Relaxed crystal structures

Zn3SeS2 (P3m1), relaxed in HSE06:
{"group": "P3m1", "cell": {"a": 3.902, "c": 9.558}, "sites": [["Zn", "1a", 0, 0, 0], ["S", "1a", 0, 0, 0.2452], ["Zn", "1b", "1/3", "2/3", 0.3234], ["S", "1b", "1/3", "2/3", 0.5695], ["Zn", "1c", "2/3", "1/3", 0.6474], ["Se", "1c", "2/3", "1/3", 0.9054]]}
